Relaxed structures: Li2SrSnSe4

Films of Li2SrSnSe4 with (100) faces were cut to different thicknesses. Each has the bulk's composition, and bare surfaces. Indices refer to the conventional cell of the ordered crystal (I-42m). The in-plane lattice was held at the bulk's, and all atoms relaxed.

Li2SrSnSe4 (I-42m), relaxed in HSE06:
{"group": "I-42m", "cell": {"a": 7.021, "c": 8.32}, "sites": [["Li", "4d", 0, 0.5, 0.25], ["Se", "8i", 0.2077, 0.2077, 0.3255], ["Sn", "2b", 0, 0, 0.5], ["Sr", "2a", 0, 0, 0]]}

The (100) surface of Li2SrSnSe4 (I-42m), 3.5 Å film, relaxed in HSE06:
8
Lattice="7.0211 0 0 0 8.3185 0 0 0 15.9338" pbc="T T F"
Se 4.968 1.675 6.696
Se 2.053 6.643 6.696
Sn 3.511 0 7.967
Li 0 1.532 7.967
Sr 3.511 4.159 7.967
Li 0 6.786 7.967
Se 2.053 1.675 9.237
Se 4.968 6.643 9.237

The (100) surface of Li2SrSnSe4 (I-42m), 3.5 Å film, relaxed in PBEsol:
8
Lattice="7.0007 0 0 0 8.0791 0 0 0 15.9338" pbc="T T F"
Se 4.962 1.645 6.663
Se 2.038 6.434 6.663
Sn 3.5 0 7.967
Li 0 1.513 7.967
Sr 3.5 4.04 7.967
Li 0 6.566 7.967
Se 2.038 1.645 9.27
Se 4.962 6.434 9.27

The (100) surface of Li2SrSnSe4 (I-42m), 3.5 Å film, relaxed in r2SCAN:
8
Lattice="7.041 0 0 0 8.2968 0 0 0 15.9338" pbc="T T F"
Se 4.984 1.672 6.688
Se 2.057 6.625 6.688
Sn 3.52 0 7.967
Li 0 1.533 7.967
Sr 3.52 4.148 7.967
Li 0 6.764 7.967
Se 2.057 1.672 9.246
Se 4.984 6.625 9.246

The (100) surface of Li2SrSnSe4 (I-42m), 7.0 Å film, relaxed in HSE06:
16
Lattice="7.0211 0 0 0 8.3185 0 0 0 19.4341" pbc="T T F"
Se 4.749 1.802 6.423
Se 2.272 6.516 6.423
Sn 3.511 0 7.636
Sr 3.511 4.159 8.041
Li 6.443 1.694 8.249
Li 0.578 6.624 8.249
Se 1.829 1.326 9.102
Se 5.192 6.993 9.102
Se 5.34 2.834 10.332
Se 1.681 5.485 10.332
Li 2.933 2.465 11.185
Li 4.088 5.853 11.185
Sr 0 0 11.393
Sn 0 4.159 11.798
Se 1.239 2.357 13.011
Se 5.782 5.961 13.011

The (100) surface of Li2SrSnSe4 (I-42m), 7.0 Å film, relaxed in PBEsol:
16
Lattice="7.0007 0 0 0 8.0791 0 0 0 19.4341" pbc="T T F"
Se 4.749 1.781 6.397
Se 2.251 6.298 6.397
Sn 3.5 0 7.63
Sr 3.5 4.04 8.063
Li 6.411 1.62 8.24
Li 0.59 6.459 8.24
Se 1.811 1.324 9.102
Se 5.189 6.756 9.102
Se 5.312 2.716 10.332
Se 1.689 5.363 10.332
Li 2.911 2.42 11.194
Li 4.09 5.659 11.194
Sr 0 0 11.371
Sn 0 4.04 11.804
Se 1.249 2.258 13.037
Se 5.752 5.821 13.037

The (100) surface of Li2SrSnSe4 (I-42m), 7.0 Å film, relaxed in r2SCAN:
16
Lattice="7.041 0 0 0 8.2968 0 0 0 19.4341" pbc="T T F"
Se 4.762 1.8 6.408
Se 2.279 6.496 6.408
Sn 3.52 0 7.626
Sr 3.52 4.148 8.044
Li 6.463 1.692 8.238
Li 0.578 6.605 8.238
Se 1.834 1.328 9.099
Se 5.207 6.968 9.099
Se 5.354 2.82 10.335
Se 1.687 5.477 10.335
Li 2.943 2.456 11.196
Li 4.098 5.84 11.196
Sr 0 0 11.39
Sn 0 4.148 11.808
Se 1.242 2.348 13.027
Se 5.799 5.949 13.027

The (100) surface of Li2SrSnSe4 (I-42m), 10.5 Å film, relaxed in HSE06:
24
Lattice="7.0211 0 0 0 8.3185 0 0 0 22.9345" pbc="T T F"
Se 4.739 1.791 6.408
Se 2.282 6.528 6.408
Sn 3.511 0 7.656
Li 6.603 1.639 8.081
Sr 3.511 4.159 8.101
Li 0.419 6.679 8.081
Se 1.912 1.324 9.191
Se 5.109 6.994 9.191
Se 5.503 2.687 10.098
Se 1.518 5.631 10.098
Sr 0 0 11.467
Li 3.511 1.94 11.467
Sn 0 4.159 11.467
Li 3.511 6.378 11.467
Se 1.518 2.687 12.836
Se 5.503 5.631 12.836
Se 5.109 1.324 13.743
Se 1.912 6.994 13.743
Sr 3.511 4.159 14.834
Li 0.419 1.639 14.854
Li 6.603 6.679 14.854
Sn 3.511 0 15.278
Se 2.282 1.791 16.526
Se 4.739 6.528 16.526

The (100) surface of Li2SrSnSe4 (I-42m), 10.5 Å film, relaxed in PBEsol:
24
Lattice="7.0007 0 0 0 8.0791 0 0 0 22.9345" pbc="T T F"
Se 4.74 1.768 6.401
Se 2.261 6.311 6.401
Sn 3.5 0 7.673
Li 6.602 1.599 8.065
Sr 3.5 4.04 8.139
Li 0.399 6.48 8.065
Se 1.904 1.329 9.219
Se 5.096 6.75 9.219
Se 5.48 2.564 10.089
Se 1.521 5.515 10.089
Sr 0 0 11.467
Li 3.5 1.858 11.467
Sn 0 4.04 11.467
Li 3.5 6.221 11.467
Se 1.521 2.564 12.846
Se 5.48 5.515 12.846
Se 5.096 1.329 13.715
Se 1.904 6.75 13.715
Sr 3.5 4.04 14.795
Li 0.399 1.599 14.869
Li 6.602 6.48 14.869
Sn 3.5 0 15.261
Se 2.261 1.768 16.533
Se 4.74 6.311 16.533

The (100) surface of Li2SrSnSe4 (I-42m), 10.5 Å film, relaxed in r2SCAN:
24
Lattice="7.041 0 0 0 8.2968 0 0 0 22.9345" pbc="T T F"
Se 4.75 1.788 6.389
Se 2.291 6.508 6.389
Sn 3.52 0 7.646
Li 6.627 1.647 8.063
Sr 3.52 4.148 8.1
Li 0.414 6.65 8.063
Se 1.918 1.327 9.189
Se 5.123 6.97 9.189
Se 5.517 2.677 10.092
Se 1.524 5.619 10.092
Sr 0 0 11.467
Li 3.52 1.929 11.467
Sn 0 4.148 11.467
Li 3.52 6.368 11.467
Se 1.524 2.677 12.842
Se 5.517 5.619 12.842
Se 5.123 1.327 13.745
Se 1.918 6.97 13.745
Sr 3.52 4.148 14.834
Li 0.414 1.647 14.872
Li 6.627 6.65 14.872
Sn 3.52 0 15.289
Se 2.291 1.788 16.545
Se 4.75 6.508 16.545
